Relaxed surfaces of MgHf2N3 (Pnma)

Miller indices refer to the conventional cell with roughly a = 6.4 Å, b = 4.5 Å, c = 9.5 Å. A slab's termination, or an adsorbate's site, needn't be the most stable one. Unless it was free, the lattice is the bulk crystal's, which may come from another functional.

A (010) slab (20 Hf, 10 Mg and 30 N atoms), relaxed in r2SCAN:
60
Lattice="6.3359 0 0 0 9.4883 0 0 0 23.9432" pbc="T T F"
Mg 0.785 0.785 7.548
N 2.387 2.38 7.519
N 5.555 2.364 7.519
Mg 3.953 3.959 7.548
N 2.329 5.583 7.461
N 5.565 5.557 7.503
N 5.496 8.65 7.461
N 2.397 8.675 7.503
Hf 3.984 0.83 7.583
Hf 0.816 3.915 7.583
Hf 0.778 7.137 7.623
Hf 3.946 7.095 7.623
N 3.973 0.774 9.661
N 0.805 3.971 9.661
N 0.775 7.127 9.695
N 3.943 7.106 9.695
N 0.811 0.797 9.765
Hf 2.399 2.394 9.792
Hf 5.567 2.35 9.792
N 3.979 3.947 9.765
Mg 2.408 5.492 9.763
Hf 5.499 5.504 9.802
Hf 2.331 8.728 9.802
Mg 5.576 8.74 9.763
Mg 0.748 0.759 11.972
Hf 3.978 0.803 11.972
N 2.393 2.386 11.972
N 5.561 2.358 11.972
Hf 0.81 3.942 11.972
Mg 3.916 3.986 11.972
N 5.529 5.507 11.972
N 2.346 5.571 11.972
Hf 0.781 7.141 11.972
Hf 3.949 7.091 11.972
N 2.361 8.725 11.972
N 5.514 8.661 11.972
Hf 5.499 5.504 14.141
Hf 2.331 8.728 14.141
N 0.811 0.797 14.178
Hf 2.399 2.394 14.151
Hf 5.567 2.35 14.151
N 3.979 3.947 14.178
Mg 2.408 5.492 14.18
N 0.775 7.127 14.248
N 3.943 7.106 14.248
Mg 5.576 8.74 14.18
N 3.973 0.774 14.282
N 0.805 3.971 14.282
Hf 0.778 7.137 16.32
Hf 3.946 7.095 16.32
Mg 0.785 0.785 16.396
Hf 3.984 0.83 16.36
N 2.387 2.38 16.424
N 5.555 2.364 16.424
Hf 0.816 3.915 16.36
Mg 3.953 3.959 16.396
N 5.565 5.557 16.441
N 2.397 8.675 16.441
N 2.329 5.583 16.482
N 5.496 8.65 16.482

A (010) slab with Hf4N6 beyond the crystal's formula (40 Hf, 18 Mg and 60 N atoms), relaxed in r2SCAN:
118
Lattice="9.4883 0 0 0 12.6718 0 0 0 23.9432" pbc="T T F"
N 8.626 7.212 7.268
N 8.657 0.852 7.447
N 5.587 4.024 7.44
N 5.574 10.364 7.428
N 2.369 0.777 7.52
N 5.567 0.783 7.513
Mg 3.964 2.377 7.536
N 2.393 3.932 7.518
N 8.68 3.953 7.526
N 2.351 7.103 7.538
N 5.553 7.112 7.53
N 2.378 10.283 7.52
N 8.667 10.279 7.532
Mg 0.792 11.868 7.545
Hf 0.835 2.351 7.576
Hf 7.094 2.417 7.615
Hf 3.932 5.509 7.586
Mg 0.769 5.574 7.559
Hf 7.174 5.609 7.644
Hf 0.773 8.641 7.597
Mg 3.938 8.711 7.556
Hf 7.103 8.718 7.632
Hf 3.917 11.837 7.568
Hf 7.134 11.896 7.612
Mg 8.729 0.764 9.722
N 0.791 2.373 9.658
N 7.098 2.403 9.677
N 3.959 5.535 9.673
N 7.082 5.517 9.706
N 0.819 8.737 9.675
N 7.038 8.794 9.703
N 3.971 11.871 9.664
N 7.126 11.897 9.679
Hf 2.34 0.757 9.784
Hf 5.502 0.829 9.787
N 3.953 2.333 9.768
Hf 2.421 3.919 9.789
Mg 5.521 3.933 9.765
Hf 8.755 4.076 9.782
N 0.884 5.436 9.766
Hf 2.287 7.091 9.778
Hf 5.534 7.173 9.785
N 3.923 8.673 9.763
Hf 2.405 10.28 9.782
Mg 5.497 10.277 9.764
Hf 8.727 10.297 9.785
N 0.808 11.845 9.758
N 8.646 0.846 11.841
Hf 7.18 5.593 11.936
Hf 7.11 8.714 11.944
N 2.351 0.76 11.975
N 5.54 0.806 11.971
Hf 0.755 2.32 11.988
Mg 3.98 2.408 11.988
Hf 7.11 2.378 11.999
N 2.384 3.918 11.979
N 5.575 4.008 11.971
N 8.705 3.97 11.967
Hf 3.961 5.521 11.966
Mg 0.741 5.598 11.956
N 2.351 7.096 11.968
N 5.54 7.142 11.972
Hf 0.755 8.655 11.955
Mg 3.98 8.744 11.955
N 2.384 10.254 11.965
N 5.575 10.344 11.972
N 8.705 10.306 11.977
Mg 0.741 11.934 11.987
Hf 3.961 11.857 11.977
Hf 7.18 11.929 12.007
N 8.646 7.182 12.102
Hf 2.287 0.755 14.165
Hf 5.534 0.837 14.158
N 3.923 2.337 14.18
N 7.038 2.458 14.241
Hf 2.405 3.944 14.161
Mg 5.497 3.941 14.179
Hf 8.727 3.961 14.159
N 0.808 5.509 14.185
Hf 2.34 7.092 14.159
Mg 8.729 7.1 14.221
Hf 5.502 7.165 14.156
N 3.953 8.669 14.176
Hf 2.421 10.255 14.154
Mg 5.521 10.269 14.179
Hf 8.755 10.412 14.161
N 0.884 11.772 14.177
N 7.082 11.852 14.237
N 0.819 2.401 14.268
N 3.971 5.535 14.28
N 7.126 5.561 14.265
N 0.791 8.709 14.286
N 7.098 8.739 14.266
N 3.959 11.871 14.271
Hf 0.773 2.305 16.346
Hf 7.103 2.383 16.311
Hf 7.134 5.56 16.331
Hf 7.094 8.753 16.328
Hf 7.174 11.945 16.299
N 2.351 0.767 16.405
N 5.553 0.776 16.413
Mg 3.938 2.375 16.387
N 2.378 3.947 16.423
N 8.667 3.943 16.411
Mg 0.792 5.532 16.398
Hf 3.917 5.501 16.375
N 2.369 7.113 16.423
N 5.567 7.119 16.43
Hf 0.835 8.687 16.368
Mg 3.964 8.713 16.407
N 2.393 10.268 16.425
N 8.68 10.289 16.417
Hf 3.932 11.844 16.357
Mg 0.769 11.91 16.384
N 5.574 4.028 16.516
N 8.657 7.188 16.496
N 5.587 10.36 16.503
N 8.626 0.876 16.676

A (010) slab with Hf4N6 beyond the crystal's formula (40 Hf, 18 Mg and 60 N atoms), relaxed in r2SCAN:
118
Lattice="9.4883 0 0 0 12.6718 0 0 0 23.9432" pbc="T T F"
N 5.552 10.376 7.444
N 2.352 0.769 7.531
N 5.539 0.76 7.528
N 8.631 0.833 7.457
N 5.608 4.024 7.457
N 5.578 7.11 7.53
N 8.57 7.284 7.457
N 2.36 10.292 7.536
N 8.645 10.298 7.527
Mg 0.767 11.89 7.54
Hf 0.852 2.439 7.565
Mg 3.981 2.36 7.55
Hf 7.087 2.395 7.63
N 2.487 3.847 7.56
N 8.603 3.855 7.572
Hf 3.854 5.507 7.556
Hf 7.204 5.573 7.598
N 2.469 7.203 7.561
Hf 0.827 8.56 7.551
Mg 3.963 8.733 7.552
Hf 7.075 8.744 7.62
Hf 3.888 11.845 7.576
Hf 7.136 11.905 7.618
Mg 8.729 0.774 9.743
N 0.786 2.38 9.658
N 7.095 2.381 9.716
Mg 5.511 3.935 9.736
N 3.97 5.534 9.656
N 7.153 5.574 9.686
Hf 2.325 7.076 9.749
Mg 8.757 7.08 9.719
N 0.775 8.681 9.655
N 7.09 8.741 9.706
N 3.947 11.861 9.671
N 7.122 11.892 9.702
Hf 2.331 0.775 9.775
Hf 5.464 0.824 9.793
N 3.956 2.336 9.787
Hf 2.399 3.957 9.76
Hf 8.803 4.054 9.75
Hf 5.487 7.173 9.772
N 3.954 8.7 9.784
Hf 2.396 10.264 9.767
Mg 5.492 10.268 9.765
Hf 8.745 10.329 9.774
N 0.787 11.857 9.769
N 0.819 5.514 9.875
N 2.357 0.765 11.972
N 5.544 0.8 11.972
N 8.653 0.829 11.972
Hf 0.813 2.369 11.972
Mg 3.978 2.419 11.972
Hf 7.097 2.389 11.972
N 2.406 3.922 11.972
N 8.68 3.941 11.972
N 5.592 4.001 11.972
Hf 3.945 5.524 11.972
Mg 0.788 5.582 11.972
Hf 7.155 5.558 11.972
N 2.389 7.114 11.972
N 5.539 7.129 11.972
N 8.651 7.174 11.972
Hf 0.793 8.675 11.972
Mg 3.966 8.736 11.972
Hf 7.093 8.719 11.972
N 2.363 10.265 11.972
N 5.575 10.339 11.972
N 8.697 10.297 11.972
Mg 0.76 11.915 11.972
Hf 3.935 11.859 11.972
Hf 7.146 11.884 11.972
N 0.819 5.514 14.068
Hf 2.331 0.775 14.169
Hf 5.464 0.824 14.151
Mg 8.729 0.774 14.2
N 3.956 2.336 14.156
N 7.095 2.381 14.228
Mg 5.511 3.935 14.207
Hf 2.399 3.957 14.184
Hf 8.803 4.054 14.193
Hf 2.325 7.076 14.195
Mg 8.757 7.08 14.225
Hf 5.487 7.173 14.171
N 3.954 8.7 14.159
N 7.09 8.741 14.237
Hf 2.396 10.264 14.177
Mg 5.492 10.268 14.178
Hf 8.745 10.329 14.169
N 0.787 11.857 14.174
N 7.122 11.892 14.242
N 0.786 2.38 14.285
N 3.97 5.534 14.287
N 7.153 5.574 14.258
N 0.775 8.681 14.289
N 3.947 11.861 14.272
Hf 7.087 2.395 16.314
Hf 7.204 5.573 16.345
Hf 7.075 8.744 16.324
Hf 7.136 11.905 16.325
N 2.352 0.769 16.412
N 5.539 0.76 16.415
Hf 0.852 2.439 16.378
Mg 3.981 2.36 16.393
N 2.487 3.847 16.384
N 8.603 3.855 16.371
Hf 3.854 5.507 16.388
N 5.578 7.11 16.413
N 2.469 7.203 16.382
Hf 0.827 8.56 16.392
Mg 3.963 8.733 16.392
N 2.36 10.292 16.407
N 8.645 10.298 16.417
Hf 3.888 11.845 16.367
Mg 0.767 11.89 16.404
N 8.631 0.833 16.486
N 5.608 4.024 16.486
N 8.57 7.284 16.486
N 5.552 10.376 16.499

A (010) slab with Hf4N6 beyond the crystal's formula (20 Hf, 8 Mg and 30 N atoms), relaxed in r2SCAN:
58
Lattice="6.3359 0 0 0 9.4883 0 0 0 23.9432" pbc="T T F"
N 2.273 5.591 7.255
N 5.452 8.643 7.416
Mg 0.801 0.798 7.543
N 5.573 2.342 7.522
N 2.409 2.386 7.539
N 2.377 8.659 7.541
Hf 4.01 0.806 7.564
Hf 0.867 3.962 7.598
Mg 3.953 3.955 7.56
N 5.542 5.549 7.553
Hf 3.885 7.039 7.641
Hf 0.759 7.121 7.625
N 3.96 0.785 9.663
N 0.768 3.903 9.682
N 3.962 7.131 9.693
N 0.711 7.187 9.683
Mg 5.549 8.703 9.725
N 0.863 0.814 9.763
Hf 5.583 2.299 9.779
Hf 2.426 2.464 9.782
N 4.087 3.846 9.77
Hf 5.475 5.476 9.773
Hf 2.323 8.694 9.772
Hf 0.867 4.028 11.941
N 5.477 8.65 11.863
Hf 4.035 0.716 12.002
Mg 0.756 0.754 11.991
N 5.604 2.347 11.978
N 2.436 2.397 11.965
Mg 3.924 3.99 11.952
N 5.533 5.552 11.969
Hf 3.914 7.058 11.96
Hf 0.746 7.174 11.983
N 2.365 8.681 11.974
N 2.309 5.582 12.08
N 0.919 0.898 14.174
Hf 5.594 2.28 14.161
Hf 2.415 2.445 14.164
N 4.031 3.93 14.181
Mg 2.381 5.529 14.218
Hf 5.491 5.538 14.171
Hf 2.307 8.756 14.17
N 3.936 0.841 14.261
N 0.792 3.959 14.28
N 3.879 7.045 14.26
N 0.794 7.101 14.25
Hf 4.035 0.782 16.346
Hf 3.927 7.111 16.318
Hf 0.717 7.194 16.302
Mg 0.785 0.789 16.383
N 2.405 2.402 16.421
N 5.577 2.358 16.404
Hf 0.842 3.938 16.38
Mg 3.969 3.946 16.4
N 5.545 5.573 16.402
N 2.374 8.683 16.39
N 2.284 5.59 16.527
N 5.441 8.641 16.688

A (010) slab with Hf8N12 beyond the crystal's formula (40 Hf, 16 Mg and 60 N atoms), relaxed in r2SCAN:
116
Lattice="9.4883 0 0 0 12.6718 0 0 0 23.9432" pbc="T T F"
N 8.507 1.008 7.179
N 5.549 4.065 7.4
N 8.643 7.187 7.444
N 5.616 10.384 7.437
N 2.369 3.955 7.523
Mg 0.779 5.534 7.531
N 2.358 7.096 7.535
N 5.552 7.112 7.535
Mg 3.993 8.687 7.539
N 2.44 0.837 7.573
N 5.569 0.783 7.561
Hf 0.741 2.156 7.555
Mg 3.92 2.384 7.55
Hf 7.05 2.416 7.606
N 8.636 3.969 7.559
Hf 3.887 5.494 7.555
Hf 7.137 5.584 7.605
Hf 0.854 8.787 7.561
Hf 7.085 8.77 7.623
N 2.505 10.161 7.571
N 8.621 10.219 7.587
Hf 3.869 11.84 7.56
Hf 7.268 11.973 7.616
Hf 2.229 0.71 9.734
N 0.811 2.372 9.657
N 7.025 2.472 9.709
Hf 8.739 3.949 9.747
N 3.947 5.53 9.67
N 7.121 5.564 9.685
Mg 8.716 7.116 9.701
N 0.811 8.727 9.657
N 7.079 8.73 9.698
Mg 5.547 10.286 9.736
Hf 8.828 10.464 9.742
N 3.951 11.873 9.665
N 7.119 11.876 9.698
Hf 5.504 0.846 9.753
N 3.931 2.338 9.775
Hf 2.412 3.918 9.752
Mg 5.499 3.952 9.769
N 0.804 5.496 9.754
Hf 2.324 7.1 9.763
Hf 5.483 7.161 9.785
N 3.957 8.641 9.797
Hf 2.444 10.266 9.767
N 0.927 11.74 9.911
N 8.648 7.189 11.827
Mg 3.965 2.394 11.949
N 2.392 3.886 11.941
Mg 0.767 5.576 11.939
Hf 7.196 11.927 11.926
N 2.366 0.747 11.975
N 5.569 0.795 11.959
Hf 0.758 2.31 11.953
Hf 7.107 2.381 11.954
N 5.582 4.021 11.985
N 8.681 3.954 11.969
Hf 3.963 5.513 11.976
Hf 7.196 5.591 12.018
N 2.366 7.083 11.968
N 5.569 7.131 11.984
Hf 0.758 8.646 11.99
Mg 3.965 8.729 11.994
Hf 7.107 8.717 11.99
N 2.392 10.222 12.002
N 8.681 10.29 11.974
N 5.582 10.357 11.959
Hf 3.963 11.849 11.968
Mg 0.767 11.912 12.004
N 8.648 0.853 12.116
N 0.927 5.404 14.032
N 3.957 2.305 14.146
Hf 2.324 0.764 14.18
Hf 5.483 0.825 14.158
Mg 8.716 0.781 14.242
N 7.079 2.394 14.246
Hf 2.444 3.93 14.176
Mg 5.547 3.95 14.207
Hf 8.828 4.128 14.201
N 7.119 5.54 14.246
Hf 2.229 7.046 14.209
Hf 5.504 7.182 14.19
N 3.931 8.674 14.168
N 7.025 8.808 14.234
Hf 2.412 10.254 14.191
Mg 5.499 10.288 14.174
Hf 8.739 10.285 14.196
N 0.804 11.832 14.189
N 0.811 2.392 14.286
N 3.951 5.537 14.278
N 0.811 8.708 14.287
N 3.947 11.866 14.273
N 7.121 11.9 14.258
Hf 7.085 2.434 16.32
Hf 7.268 5.637 16.327
Hf 7.05 8.752 16.337
Hf 7.137 11.92 16.338
N 2.358 0.76 16.408
N 5.552 0.776 16.408
Mg 3.993 2.351 16.404
Hf 0.854 2.451 16.382
N 2.505 3.826 16.372
N 8.621 3.883 16.356
Hf 3.869 5.504 16.384
N 5.569 7.119 16.382
N 2.44 7.173 16.371
Hf 0.741 8.492 16.388
Mg 3.92 8.72 16.393
N 2.369 10.291 16.421
N 8.636 10.305 16.384
Hf 3.887 11.83 16.388
Mg 0.779 11.87 16.412
N 8.643 0.851 16.499
N 5.616 4.048 16.506
N 5.549 10.401 16.543
N 8.507 7.344 16.764

A (010) slab (16 Hf, 8 Mg and 24 N atoms), relaxed in RPBE:
48
Lattice="6.4106 0 0 0 9.6 0 0 0 21.7921" pbc="T T F"
N 2.356 5.65 7.445
N 5.562 8.75 7.445
Mg 0.795 0.796 7.537
N 2.416 2.403 7.511
N 5.621 2.397 7.511
Mg 4 4.004 7.537
N 5.63 5.622 7.485
N 2.425 8.778 7.485
Hf 4.021 0.837 7.596
Hf 0.816 3.963 7.596
Hf 0.798 7.217 7.622
Hf 4.003 7.183 7.622
N 4.021 0.785 9.704
N 0.816 4.015 9.704
N 0.79 7.209 9.716
N 3.995 7.191 9.716
N 0.827 0.818 9.798
Hf 2.415 2.423 9.792
Hf 5.621 2.377 9.792
N 4.032 3.982 9.798
Mg 2.447 5.562 9.768
Hf 5.58 5.561 9.803
Hf 2.375 8.839 9.803
Mg 5.652 8.838 9.768
Mg 0.759 0.762 12.024
Hf 4.035 0.761 11.989
Hf 0.83 4.039 11.989
Mg 3.964 4.038 12.024
N 2.379 5.618 11.994
Hf 0.79 7.223 12
Hf 3.995 7.177 12
N 5.584 8.782 11.994
N 2.416 2.409 12.076
N 5.621 2.391 12.076
N 5.595 5.585 12.088
N 2.39 8.815 12.088
Hf 2.407 2.417 14.17
Hf 5.613 2.383 14.17
Hf 5.595 5.637 14.196
Hf 2.39 8.763 14.196
N 0.849 0.85 14.347
N 3.986 0.822 14.307
N 4.054 3.95 14.347
N 0.78 3.978 14.307
Mg 2.411 5.596 14.255
N 0.789 7.203 14.281
N 3.994 7.197 14.281
Mg 5.616 8.804 14.255

A (010) slab with N added as an adsorbate (16 Hf, 8 Mg and 25 N atoms), relaxed in RPBE with the first 24 atoms held:
49
Lattice="6.4106 0 0 0 9.6 0 0 0 21.7921" pbc="T T F"
N 2.356 5.65 6.195
N 5.63 5.622 6.235
N 5.562 8.75 6.195
N 2.425 8.778 6.235
Mg 0.795 0.796 6.287
Hf 4.021 0.837 6.346
N 2.416 2.403 6.261
N 5.621 2.397 6.261
Hf 0.816 3.963 6.346
Mg 4 4.004 6.287
Hf 0.798 7.217 6.372
Hf 4.003 7.183 6.372
N 0.827 0.818 8.548
N 4.021 0.785 8.454
Hf 2.415 2.423 8.542
Hf 5.621 2.377 8.542
N 0.816 4.015 8.454
N 4.032 3.982 8.548
Mg 2.447 5.562 8.518
N 0.79 7.209 8.466
N 3.995 7.191 8.466
Mg 5.652 8.838 8.518
Hf 5.58 5.561 8.553
Hf 2.375 8.839 8.553
Hf 4.055 0.762 10.744
N 2.382 5.621 10.726
N 5.589 8.778 10.748
Mg 0.744 0.775 10.789
N 2.419 2.398 10.819
N 5.622 2.397 10.827
Hf 0.816 4.035 10.753
Mg 4.001 4.032 10.77
N 5.612 5.601 10.842
Hf 0.794 7.219 10.763
Hf 4.011 7.162 10.759
N 2.4 8.805 10.842
Hf 2.375 2.384 12.905
N 0.877 3.973 12.956
N 3.926 4 12.978
Mg 2.388 5.614 12.99
N 0.797 7.204 13.033
N 3.991 7.206 13.029
Hf 2.406 8.754 12.953
Mg 5.624 8.804 13.023
N 0.845 0.843 13.121
N 3.992 0.817 13.057
Hf 5.609 2.403 13.061
Hf 5.598 5.598 13.068
N 4.8 3.988 14.233

A (010) slab with N added as an adsorbate (16 Hf, 8 Mg and 25 N atoms), relaxed in RPBE with the first 24 atoms held:
49
Lattice="6.4106 0 0 0 9.6 0 0 0 21.7921" pbc="T T F"
N 2.356 5.65 6.195
N 5.63 5.622 6.235
N 5.562 8.75 6.195
N 2.425 8.778 6.235
Mg 0.795 0.796 6.287
Hf 4.021 0.837 6.346
N 2.416 2.403 6.261
N 5.621 2.397 6.261
Hf 0.816 3.963 6.346
Mg 4 4.004 6.287
Hf 0.798 7.217 6.372
Hf 4.003 7.183 6.372
N 0.827 0.818 8.548
N 4.021 0.785 8.454
Hf 2.415 2.423 8.542
Hf 5.621 2.377 8.542
N 0.816 4.015 8.454
N 4.032 3.982 8.548
Mg 2.447 5.562 8.518
N 0.79 7.209 8.466
N 3.995 7.191 8.466
Mg 5.652 8.838 8.518
Hf 5.58 5.561 8.553
Hf 2.375 8.839 8.553
Hf 0.836 4.021 10.749
N 2.37 5.626 10.725
Hf 0.796 7.221 10.726
Hf 4.003 7.177 10.739
N 5.584 8.778 10.733
Mg 0.769 0.793 10.811
Hf 4.05 0.805 10.771
N 2.427 2.412 10.83
N 5.633 2.397 10.833
Mg 3.97 4.025 10.789
N 5.606 5.598 10.821
N 2.397 8.805 10.837
Hf 5.568 5.619 12.932
Hf 2.338 8.719 12.942
N 4.014 0.692 12.972
Hf 2.455 2.42 13.048
N 4.058 4.056 12.993
Mg 2.416 5.589 12.989
N 0.793 7.191 13.028
N 3.992 7.2 13.003
Mg 5.643 8.758 13.001
N 0.864 0.83 13.091
Hf 5.613 2.388 13.058
N 0.787 3.961 13.065
N 4.033 1.506 14.225

A (203) slab (40 Hf, 20 Mg and 60 N atoms), relaxed in r2SCAN:
120
Lattice="4.4716 0 0 0 26.859 0 0 0 24.0369" pbc="T T F"
Mg 1.118 6.654 7.534
Mg 1.118 11.17 7.543
N 1.118 13.477 7.511
N 3.354 15.663 7.494
N 1.118 17.904 7.471
N 3.354 20.175 7.516
N 1.118 22.418 7.512
N 1.118 26.845 7.509
Mg 3.354 0.032 7.596
Hf 1.118 2.224 7.609
N 3.354 2.219 7.61
N 1.118 4.379 7.607
Mg 3.354 4.502 7.551
N 3.354 6.786 7.586
Hf 3.354 8.908 7.572
N 1.118 8.968 7.587
N 3.354 11.215 7.559
Hf 3.354 13.39 7.633
Hf 1.118 15.695 7.648
N 3.354 24.586 7.553
Hf 3.354 17.933 7.655
Hf 1.118 20.146 7.676
Hf 3.354 22.387 7.688
Hf 1.118 24.731 7.661
N 1.118 2.221 9.731
N 3.354 8.945 9.689
N 3.354 13.454 9.727
N 1.118 15.668 9.706
N 3.354 17.921 9.736
N 1.118 20.157 9.727
N 3.354 22.427 9.732
Mg 1.118 0.028 9.763
N 3.354 0.01 9.84
Hf 3.354 2.231 9.821
Hf 1.118 4.518 9.763
N 3.354 4.478 9.808
N 1.118 6.711 9.8
Hf 3.354 6.662 9.769
Hf 1.118 8.965 9.816
N 1.118 11.192 9.808
Hf 3.354 11.182 9.813
Hf 1.118 13.381 9.814
Mg 3.354 15.663 9.837
Hf 1.118 17.917 9.817
Mg 3.354 20.21 9.8
Mg 1.118 22.38 9.795
N 1.118 24.664 9.768
Hf 3.354 24.727 9.823
N 3.354 2.296 12.016
N 1.118 4.477 12.014
N 3.354 6.723 12.003
N 1.118 8.939 12.008
Mg 3.354 9.001 12.027
Mg 1.118 11.154 12.01
N 3.354 11.217 12.029
N 1.118 13.433 12.034
Hf 3.354 13.452 11.967
Mg 1.118 15.664 11.974
N 3.354 15.678 12.023
N 1.118 17.859 12.021
Hf 3.354 17.903 11.97
N 3.354 20.144 11.977
Hf 1.118 20.152 11.971
N 1.118 22.41 11.966
Hf 3.354 22.367 12.027
Hf 1.118 24.648 12.01
N 1.118 0.012 12.06
Hf 3.354 0.003 12.066
Hf 1.118 2.252 12.067
Mg 3.354 4.491 12.063
Hf 1.118 6.703 12.07
N 3.354 24.605 12.07
Hf 3.354 2.238 14.22
Mg 1.118 4.492 14.2
Hf 3.354 6.774 14.223
Hf 1.118 8.973 14.224
N 3.354 8.963 14.229
Hf 3.354 11.19 14.221
N 3.354 13.444 14.237
N 1.118 15.677 14.229
Hf 1.118 17.924 14.216
N 1.118 20.145 14.197
Hf 1.118 22.288 14.214
Mg 3.354 24.634 14.242
Mg 1.118 26.804 14.237
N 3.354 -0.002 14.31
N 1.118 2.235 14.301
N 3.354 4.488 14.331
N 1.118 6.701 14.309
N 1.118 11.21 14.348
Hf 1.118 13.494 14.268
Hf 3.354 15.637 14.274
N 3.354 17.934 14.306
Mg 3.354 20.128 14.274
N 3.354 22.351 14.269
N 1.118 24.587 14.305
Hf 1.118 24.628 16.349
Hf 3.354 0.009 16.361
Hf 1.118 2.222 16.382
Hf 3.354 4.46 16.389
Hf 1.118 6.765 16.404
N 3.354 11.188 16.45
N 3.354 15.776 16.43
N 1.118 17.937 16.427
Hf 3.354 17.931 16.428
Mg 1.118 20.124 16.441
Hf 3.354 22.283 16.376
N 1.118 4.492 16.543
N 3.354 6.678 16.526
N 1.118 8.941 16.478
Mg 3.354 8.985 16.494
Hf 1.118 11.247 16.464
N 1.118 13.369 16.451
Mg 3.354 13.501 16.503
Mg 1.118 15.654 16.486
N 3.354 20.169 16.528
N 1.118 22.428 16.484
N 3.354 24.597 16.525
N 1.118 26.84 16.521
N 3.354 2.251 16.565

A (010) slab (24 Hf, 12 Mg and 36 N atoms), relaxed in r2SCAN:
72
Lattice="6.3359 0 0 0 9.4883 0 0 0 26.179" pbc="T T F"
N 0.835 0.838 7.454
N 3.945 0.831 7.5
N 0.777 3.913 7.5
N 4.003 3.906 7.454
Mg 2.387 5.529 7.517
N 0.77 7.116 7.487
N 3.938 7.117 7.487
Mg 5.555 8.704 7.517
Hf 2.376 2.386 7.609
Hf 5.544 2.358 7.609
Hf 5.518 5.591 7.589
Hf 2.35 8.642 7.589
Hf 3.992 0.711 9.749
N 2.384 2.377 9.697
N 5.552 2.367 9.697
Hf 0.824 4.033 9.749
N 5.529 5.511 9.698
N 2.361 8.722 9.698
Mg 0.755 0.766 9.753
Mg 3.923 3.978 9.753
N 2.352 5.542 9.755
Hf 3.948 7.076 9.753
Hf 0.78 7.156 9.753
N 5.52 8.691 9.755
Hf 5.527 5.555 11.936
Hf 2.359 8.678 11.936
N 0.82 0.826 11.964
N 3.963 0.797 11.97
Hf 5.547 2.348 11.993
Hf 2.379 2.396 11.993
N 0.795 3.947 11.97
N 3.988 3.919 11.964
Mg 2.405 5.503 11.987
N 0.77 7.118 12.002
N 3.938 7.114 12.002
Mg 5.573 8.729 11.987
Mg 0.763 0.759 14.192
Hf 3.977 0.811 14.243
N 2.398 2.374 14.177
N 5.566 2.37 14.177
Hf 0.809 3.933 14.243
Mg 3.931 3.985 14.192
N 5.541 5.542 14.209
N 2.348 5.57 14.215
Hf 0.789 7.14 14.186
Hf 3.957 7.092 14.186
N 2.373 8.691 14.209
N 5.516 8.663 14.215
N 0.816 0.798 16.424
Hf 5.556 2.332 16.426
Hf 2.388 2.412 16.426
N 3.984 3.947 16.424
Mg 2.413 5.51 16.426
Hf 5.511 5.455 16.43
Mg 5.581 8.722 16.426
Hf 2.344 8.777 16.43
N 3.975 0.767 16.481
N 0.807 3.978 16.481
N 0.784 7.121 16.482
N 3.952 7.111 16.482
Hf 3.986 0.846 18.59
Hf 0.818 3.898 18.59
Hf 0.792 7.13 18.57
Hf 3.96 7.102 18.57
Mg 0.781 0.785 18.662
N 2.398 2.371 18.692
N 5.566 2.373 18.692
Mg 3.949 3.959 18.662
N 2.333 5.582 18.725
N 5.559 5.575 18.679
N 2.391 8.657 18.679
N 5.501 8.65 18.725

A (102) slab (24 Hf, 12 Mg and 36 N atoms), relaxed in r2SCAN:
72
Lattice="4.4716 0 0 0 15.8305 0 0 0 26.079" pbc="T T F"
Mg 3.354 14.71 7.468
N 1.118 14.756 7.497
Hf 1.118 12.668 7.887
N 3.354 12.667 7.86
N 1.118 10.503 8.106
Mg 3.354 10.546 8.178
N 3.354 8.325 8.466
Hf 1.118 8.449 8.567
N 1.118 6.176 8.753
Hf 3.354 6.18 8.932
N 3.354 3.979 9.072
Hf 1.118 3.99 9.255
N 1.118 1.792 9.388
Hf 3.354 1.827 9.533
Hf 1.118 15.451 9.474
N 3.354 15.399 9.577
N 1.118 13.103 9.965
Hf 3.354 13.079 10.05
Mg 1.118 10.904 10.337
N 3.354 10.927 10.395
N 1.118 8.718 10.656
Hf 3.354 8.782 10.705
N 3.354 6.506 10.947
Mg 1.118 6.473 11.021
N 1.118 4.251 11.274
Mg 3.354 4.321 11.356
N 3.354 2.047 11.605
Hf 1.118 1.997 11.694
N 1.118 15.665 11.851
Mg 3.354 15.669 11.928
Hf 1.118 13.505 12.218
N 3.354 13.52 12.203
Hf 3.354 11.239 12.582
N 1.118 11.261 12.576
Hf 1.118 9.036 12.868
N 3.354 9.02 12.939
N 1.118 6.811 13.14
Hf 3.354 6.794 13.211
Hf 1.118 4.592 13.497
N 3.354 4.57 13.503
N 1.118 2.311 13.876
Hf 3.354 2.326 13.861
Mg 1.118 0.162 14.151
N 3.354 0.166 14.228
Hf 3.354 13.833 14.385
N 1.118 13.783 14.474
Mg 1.118 11.509 14.723
N 3.354 11.579 14.805
N 1.118 9.324 15.132
Mg 3.354 9.357 15.058
Hf 1.118 7.049 15.374
N 3.354 7.113 15.423
N 1.118 4.903 15.684
Mg 3.354 4.926 15.742
Hf 1.118 2.752 16.029
N 3.354 2.728 16.114
N 1.118 0.432 16.502
Hf 1.118 14.004 16.546
Hf 3.354 0.38 16.605
N 3.354 14.039 16.691
Hf 3.354 11.84 16.824
N 1.118 11.852 17.007
Hf 1.118 9.65 17.147
N 3.354 9.654 17.326
Hf 3.354 7.381 17.512
N 1.118 7.506 17.613
Mg 1.118 5.284 17.901
N 3.354 5.327 17.973
N 1.118 3.164 18.219
Hf 3.354 3.162 18.192
Mg 1.118 1.121 18.611
N 3.354 1.075 18.582
